Relaxed surfaces of V2SiC (P63/mmc)

Miller indices refer to the conventional cell with roughly a = 3.0 Å, c = 12.0 Å. A slab's termination, or an adsorbate's site, needn't be the most stable one. Unless it was free, the lattice is the bulk crystal's, which may come from another functional.

A (10-13) slab (20 C, 20 Si and 40 V atoms), relaxed in r2SCAN:
80
Lattice="5.8946 0 0 1.4736 14.1371 0 0 0 25.288" pbc="T T F"
C 5.894 4.93 7.418
Si 0.085 0.718 8.138
V 5.903 3.198 8.149
Si 1.644 7.953 8.07
Si 4.26 7.951 8.068
Si 2.9 0.694 8.234
V 2.93 3.132 8.21
C 1.471 11.379 8.308
C 4.43 11.383 8.304
V 2.951 10.031 8.54
V 5.896 10.013 8.522
V 2.946 12.725 8.454
V 5.901 12.727 8.457
V 1.416 5.469 8.567
V 4.471 5.463 8.561
C 1.473 3.579 9.398
C 4.415 3.564 9.38
V 1.474 1.705 10.248
V 4.421 1.697 10.231
Si 2.948 6.568 10.249
Si 5.889 6.556 10.262
V 1.472 11.345 10.444
V 4.425 11.343 10.444
C 2.948 9.962 10.524
C 5.895 9.953 10.513
V 1.475 8.561 10.634
V 4.419 8.562 10.634
V 5.89 4.022 10.707
V 2.949 4.056 10.715
Si 2.948 13.408 10.735
Si 5.894 13.412 10.729
C 2.952 2.198 11.537
C 5.89 2.18 11.54
V 2.946 0.384 12.442
V 5.896 0.378 12.441
Si 1.468 5.192 12.436
Si 4.424 5.191 12.439
V 2.948 9.996 12.525
V 5.895 10.004 12.524
C 1.474 8.607 12.644
C 4.421 8.607 12.644
V 1.473 2.699 12.847
V 4.422 2.693 12.846
V 2.947 7.21 12.764
V 5.894 7.218 12.763
Si 4.418 12.024 12.849
Si 1.479 12.022 12.852
C 1.478 0.897 13.748
C 4.417 0.879 13.751
Si 2.948 3.802 14.559
Si 5.893 3.806 14.553
V 2.952 13.192 14.58
V 5.893 13.158 14.573
V 1.472 8.653 14.654
V 4.423 8.652 14.653
V 1.475 5.87 14.844
V 4.417 5.871 14.844
C 2.946 7.261 14.775
C 5.894 7.252 14.764
V 5.895 1.372 15.04
Si 5.894 10.646 15.039
Si 2.953 10.658 15.026
V 2.947 1.38 15.057
C 1.474 13.635 15.89
C 4.427 13.65 15.908
V 5.891 7.183 16.748
V 1.531 11.745 16.721
V 4.371 11.751 16.727
V 2.941 4.487 16.831
V 5.896 4.489 16.834
V 2.946 7.201 16.766
C 1.476 5.835 16.98
C 4.412 5.831 16.984
Si 4.468 2.383 17.054
V 2.939 14.016 17.139
V 5.912 14.082 17.078
Si 1.389 2.359 17.15
Si 1.304 9.262 17.218
Si 4.582 9.263 17.22
C 2.948 12.284 17.87

A (0001) slab (2 C, 2 Si and 4 V atoms), relaxed in r2SCAN with the first 3 atoms held:
8
Lattice="2.9473 0 0 -1.4736 2.5524 0 0 0 24.5836" pbc="T T F"
C 0 0 10.251
V 0 1.702 11.362
Si 1.474 0.851 13.222
Si 0 1.702 7.093
V 1.474 0.851 9.168
V 0 1.702 15.11
C 0 0 16.252
V 1.474 0.851 17.25

A (10-18) slab (16 C, 16 Si and 32 V atoms), relaxed in r2SCAN:
64
Lattice="2.9473 0 0 0 23.6258 0 0 0 24.6112" pbc="T T F"
Si 1.474 0.545 7.383
V 1.474 4.733 7.443
C 0 6.031 7.727
V 0 15.808 7.741
C 0 17.714 7.804
V 0 19.623 8.108
Si 1.474 11.081 8.265
Si 0 22.215 8.376
V 0 2.36 8.52
V 1.474 7.157 8.494
V 1.474 13.52 9.019
C 1.474 15.544 9.002
C 1.474 3.647 9.057
Si 0 9.152 9.203
V 1.474 17.583 9.163
V 0 4.96 9.629
V 1.474 0.204 9.879
Si 1.474 19.969 9.971
C 0 1.505 10.315
V 0 11.371 10.387
C 0 13.378 10.352
V 0 15.418 10.423
Si 1.474 6.702 10.832
V 1.474 2.793 10.863
V 0 21.668 11.121
Si 0 17.839 11.247
V 1.474 9.156 11.483
C 1.474 11.184 11.745
C 1.474 22.946 11.668
V 1.474 13.235 11.768
Si 0 4.477 12.105
V 0 0.638 12.157
Si 1.474 15.662 12.506
V 1.474 19.5 12.454
V 0 6.903 12.843
C 0 8.955 12.867
C 0 20.819 12.943
V 0 10.982 13.128
Si 1.474 2.3 13.365
V 1.474 22.097 13.49
V 0 17.346 13.749
Si 0 13.436 13.78
V 1.474 4.72 14.188
V 1.474 8.768 14.224
C 1.474 6.761 14.26
C 1.474 18.634 14.297
Si 0 0.17 14.64
V 0 19.935 14.732
V 1.474 15.178 14.982
V 0 2.556 15.448
Si 1.474 10.986 15.408
C 0 4.595 15.609
V 0 6.619 15.592
C 0 16.492 15.555
V 0 12.982 16.117
V 1.474 17.778 16.091
Si 1.474 21.55 16.235
Si 0 9.057 16.346
V 1.474 0.516 16.503
C 1.474 2.424 16.807
V 1.474 4.331 16.87
C 1.474 14.107 16.885
V 0 15.405 17.168
Si 0 19.593 17.228

A (10-13) slab (10 C, 10 Si and 20 V atoms), relaxed in r2SCAN with the first 16 atoms held:
40
Lattice="2.9473 0 0 1.4736 14.1371 0 0 0 24.4592" pbc="T T F"
V 1.474 1.757 10.254
Si 2.947 6.57 10.32
V 1.474 11.384 10.385
C 2.947 9.99 10.498
V 1.474 8.595 10.612
V 2.947 4.085 10.742
Si 2.947 13.409 10.677
C 2.947 2.23 11.571
V 2.947 0.374 12.4
Si 1.474 5.188 12.465
V 2.947 10.002 12.53
C 1.474 8.607 12.644
V 2.947 7.212 12.758
Si 1.474 12.026 12.823
V 1.474 2.703 12.888
C 1.474 0.847 13.717
C 2.947 4.883 7.394
Si 1.474 8.028 8.031
Si 2.947 0.723 8.209
V 2.947 3.2 8.197
C 1.474 11.404 8.257
V 1.474 5.518 8.426
V 2.947 12.748 8.398
V 2.947 10.049 8.499
C 1.474 3.63 9.418
V 2.947 13.139 14.542
Si 2.947 3.78 14.601
V 1.474 8.628 14.658
C 2.947 7.232 14.773
V 1.474 5.849 14.861
V 2.947 1.331 15.034
Si 2.947 10.619 15.079
C 1.474 13.636 15.86
V 1.474 11.789 16.66
V 2.947 7.187 16.768
V 2.947 4.469 16.872
Si 1.474 2.319 17.039
C 1.474 5.824 17.005
V 2.947 13.955 17.105
Si 1.474 9.288 17.197

A (10-14) slab (24 C, 24 Si and 48 V atoms), relaxed in r2SCAN with the first 36 atoms held:
96
Lattice="5.8946 0 0 0 15.6672 0 0 0 26.2548" pbc="T T F"
Si 0 2.325 11.152
Si 2.947 2.325 11.152
V 0 15.472 11.231
V 2.947 15.472 11.231
V 1.474 4.29 11.719
V 4.421 4.29 11.719
C 0 5.687 11.797
C 2.947 5.687 11.797
C 0 13.521 11.797
C 2.947 13.521 11.797
V 1.474 7.084 11.876
V 4.421 7.084 11.876
Si 0 9.05 12.443
Si 2.947 9.05 12.443
V 0 11.569 12.364
V 2.947 11.569 12.364
Si 1.474 0.662 13.088
Si 4.421 0.662 13.088
V 1.474 13.809 13.167
V 4.421 13.809 13.167
V 0 2.627 13.655
V 2.947 2.627 13.655
C 1.474 4.024 13.733
C 4.421 4.024 13.733
C 1.474 11.858 13.733
C 4.421 11.858 13.733
V 0 5.421 13.812
V 2.947 5.421 13.812
V 1.474 9.906 14.3
V 4.421 9.906 14.3
Si 1.474 7.386 14.379
Si 4.421 7.386 14.379
Si 0 14.666 15.024
Si 2.947 14.666 15.024
V 0 12.146 15.103
V 2.947 12.146 15.103
Si 0 5.42 7.37
V 0 2.939 7.593
C 0 9.019 7.822
C 2.947 8.994 7.806
C 0 1.095 7.899
C 2.947 1.053 8.029
V 1.443 7.675 7.958
V 4.452 7.675 7.958
V 1.486 10.32 8.155
V 4.409 10.32 8.155
Si 2.947 12.474 8.25
Si 0 12.459 8.297
V 0 14.942 8.576
V 2.947 14.929 8.582
Si 1.634 4.11 8.971
Si 4.261 4.11 8.971
V 1.506 1.477 9.213
V 4.388 1.477 9.213
V 0 5.941 9.837
V 2.947 5.982 9.831
C 1.477 15.174 9.849
C 4.418 15.174 9.849
C 1.461 7.337 9.895
C 4.433 7.337 9.895
V 0 8.717 9.977
V 2.947 8.72 9.967
V 1.473 13.224 10.434
V 4.421 13.224 10.434
Si 1.48 10.753 10.499
Si 4.414 10.753 10.499
V 1.472 1.006 15.567
V 4.422 1.006 15.567
C 0 2.397 15.651
C 2.947 2.392 15.661
V 1.479 3.784 15.727
V 4.416 3.784 15.727
C 0 10.229 15.667
C 2.947 10.212 15.666
Si 0 5.725 16.216
V 0 8.285 16.218
Si 2.947 5.706 16.434
V 2.947 8.282 16.384
V 1.459 10.481 16.98
V 4.435 10.481 16.98
Si 1.476 12.975 17.246
Si 4.418 12.975 17.246
V 0 15.076 17.375
V 2.947 15.083 17.365
V 0 2.106 17.62
V 2.947 2.118 17.637
C 1.475 0.731 17.688
C 4.42 0.731 17.688
C 1.504 8.623 17.721
C 4.391 8.623 17.721
V 1.178 6.67 18.038
V 4.716 6.67 18.038
Si 1.381 4.118 18.343
Si 4.514 4.118 18.343
Si 0 11.545 18.693
V 0 9.082 18.806

A (10-15) slab (24 C, 24 Si and 48 V atoms), relaxed in r2SCAN:
96
Lattice="5.8946 0 0 1.4736 17.4383 0 0 0 24.9965" pbc="T T F"
C 5.894 3.831 7.361
Si 1.472 16.839 7.49
Si 4.421 16.852 7.477
V 5.894 2.004 7.712
V 2.947 1.884 7.769
C 2.946 11.83 8.047
C 5.895 11.83 8.046
V 1.472 10.502 8.079
V 4.421 10.503 8.081
V 1.473 13.12 8.52
V 4.421 13.117 8.523
V 1.42 4.138 8.603
V 4.479 4.141 8.609
Si 1.56 6.707 8.722
Si 4.326 6.708 8.72
Si 2.956 15.195 8.845
Si 5.886 15.195 8.846
C 1.48 2.147 9.01
C 4.415 2.148 9.01
V 1.474 0.173 9.46
V 4.421 0.173 9.461
V 2.947 8.549 9.679
V 5.894 8.529 9.657
C 1.47 9.898 9.934
C 4.424 9.898 9.936
V 2.946 11.294 10.15
V 5.895 11.288 10.151
V 2.948 2.326 10.427
V 5.895 2.289 10.412
Si 2.944 4.875 10.489
Si 5.901 4.88 10.49
C 2.947 0.315 10.809
C 5.895 0.297 10.805
Si 1.472 13.247 10.906
Si 4.422 13.249 10.903
V 1.474 15.737 11.089
V 4.421 15.743 11.08
V 1.477 6.698 11.417
V 4.419 6.697 11.409
C 2.949 8.081 11.624
C 5.893 8.077 11.61
V 1.471 9.458 11.871
V 4.423 9.465 11.875
V 1.474 0.438 12.18
V 4.421 0.438 12.181
Si 1.466 2.969 12.346
Si 4.429 2.969 12.35
C 2.946 15.884 12.498
C 5.896 15.884 12.498
Si 2.939 11.36 12.647
Si 5.903 11.36 12.651
V 2.947 13.89 12.815
V 5.894 13.891 12.816
V 2.946 4.864 13.121
V 5.897 4.871 13.126
C 4.419 6.247 13.372
C 1.475 6.252 13.386
V 2.95 7.632 13.587
V 5.892 7.631 13.58
V 1.474 16.031 13.908
V 4.421 16.024 13.916
Si 2.946 1.08 14.094
Si 5.896 1.082 14.091
C 1.474 14.032 14.192
C 4.421 14.014 14.188
Si 1.467 9.449 14.506
Si 4.424 9.454 14.507
V 1.473 12.04 14.584
V 4.421 12.003 14.569
V 1.473 3.041 14.846
V 4.423 3.034 14.847
C 2.945 4.431 15.06
C 5.899 4.431 15.063
V 1.474 5.8 15.339
V 4.422 5.779 15.318
V 2.948 14.155 15.536
V 5.894 14.156 15.536
C 2.953 12.18 15.987
C 5.889 12.182 15.987
Si 2.956 16.572 16.15
Si 5.886 16.572 16.152
Si 3.042 7.621 16.277
Si 5.808 7.622 16.274
V 2.889 10.188 16.388
V 5.948 10.191 16.393
V 2.947 1.212 16.474
V 5.895 1.209 16.477
C 4.422 2.499 16.949
V 2.947 3.826 16.915
V 5.896 3.827 16.918
C 1.473 2.499 16.951
V 4.421 12.445 17.228
V 1.474 12.325 17.285
Si 1.475 14.928 17.507
Si 4.421 14.915 17.519
C 1.475 10.498 17.635

A (20-23) slab (18 C, 18 Si and 36 V atoms), relaxed in r2SCAN with the first 26 atoms held:
72
Lattice="2.9473 0 0 1.4736 24.9705 0 0 0 26.7442" pbc="T T F"
C 2.947 22.622 11.467
V 1.474 21.304 11.936
V 1.474 4.887 12.01
Si 2.947 13.095 11.973
V 2.947 2.511 12.139
C 1.474 16.184 12.075
V 1.474 11.064 12.213
Si 2.947 19.273 12.176
C 2.947 9.746 12.682
Si 2.947 0.219 13.188
V 1.474 8.428 13.151
V 2.947 16.98 13.225
C 1.474 3.307 13.289
Si 2.947 6.396 13.391
V 1.474 14.605 13.354
V 2.947 23.158 13.428
C 1.474 21.84 13.897
V 2.947 4.104 14.44
Si 1.474 12.313 14.403
V 2.947 20.522 14.366
C 2.947 15.401 14.504
V 1.474 1.728 14.568
V 2.947 10.281 14.642
Si 1.474 18.49 14.605
C 1.474 8.963 15.111
V 2.947 7.645 15.581
V 2.947 3.98 7.47
Si 2.947 1.677 8.02
C 1.474 4.897 8.358
V 1.474 16.12 8.679
V 2.947 24.692 8.755
C 1.474 23.369 8.965
Si 1.474 13.823 9.243
V 2.947 22.12 9.542
V 2.947 5.575 9.572
C 2.947 16.998 9.585
Si 1.474 20.051 9.643
V 1.474 3.255 9.717
V 2.947 11.848 9.945
C 1.474 10.529 10.142
Si 1.474 1.026 10.749
V 2.947 9.293 10.741
Si 1.474 7.22 10.83
V 1.474 17.757 10.759
C 2.947 4.067 10.859
V 2.947 15.369 10.948
V 1.474 23.931 11.038
V 1.474 16.185 15.619
C 2.947 2.544 15.723
Si 2.947 24.411 15.696
Si 1.474 5.585 15.836
V 2.947 13.812 15.836
V 1.474 22.395 15.813
C 2.947 21.097 16.296
V 1.474 19.787 16.752
V 1.474 3.349 16.851
Si 2.947 11.534 16.942
V 1.474 9.466 17.037
C 1.474 14.565 16.991
Si 2.947 17.744 16.973
V 2.947 0.999 17.064
C 2.947 8.22 17.629
V 1.474 6.892 17.837
V 2.947 15.523 17.913
Si 1.474 23.677 18.123
C 1.474 1.748 18.242
V 2.947 21.621 18.213
Si 2.947 4.929 18.554
C 1.474 20.382 18.802
V 2.947 19.053 19.006
V 2.947 2.637 19.132
Si 1.474 17.031 19.289

A (10-14) slab (12 C, 12 Si and 24 V atoms), relaxed in r2SCAN:
48
Lattice="2.9473 0 0 0 15.6672 0 0 0 25.5309" pbc="T T F"
Si 0 5.552 7.183
V 0 2.99 7.598
C 0 1.095 7.899
V 1.474 7.584 7.912
C 0 8.962 7.87
V 1.474 10.27 8.22
Si 0 12.414 8.247
V 0 14.893 8.508
V 1.474 1.391 9.223
Si 1.474 3.918 9.251
V 0 5.873 9.799
C 1.474 15.098 9.789
C 1.474 7.267 9.876
V 0 8.654 9.989
V 1.474 13.155 10.39
Si 1.474 10.674 10.571
Si 0 2.317 11.117
V 0 15.422 11.173
V 1.474 4.27 11.748
C 0 13.477 11.744
C 0 5.665 11.788
V 1.474 7.063 11.875
V 0 11.568 12.42
Si 0 9.042 12.469
Si 1.474 0.67 13.061
V 1.474 13.811 13.11
V 0 2.648 13.656
C 1.474 4.046 13.743
V 0 5.441 13.783
C 1.474 11.901 13.787
Si 1.474 7.395 14.414
V 1.474 9.957 14.358
Si 0 14.704 14.96
V 0 12.224 15.141
V 1.474 1.057 15.542
C 0 2.445 15.655
V 1.474 3.839 15.732
C 0 10.28 15.742
Si 0 5.793 16.28
V 0 8.321 16.308
V 1.474 10.486 17.023
Si 1.474 12.964 17.284
V 0 15.108 17.311
V 0 2.127 17.619
C 1.474 8.616 17.632
C 1.474 0.749 17.661
V 1.474 6.721 17.932
Si 1.474 4.159 18.348
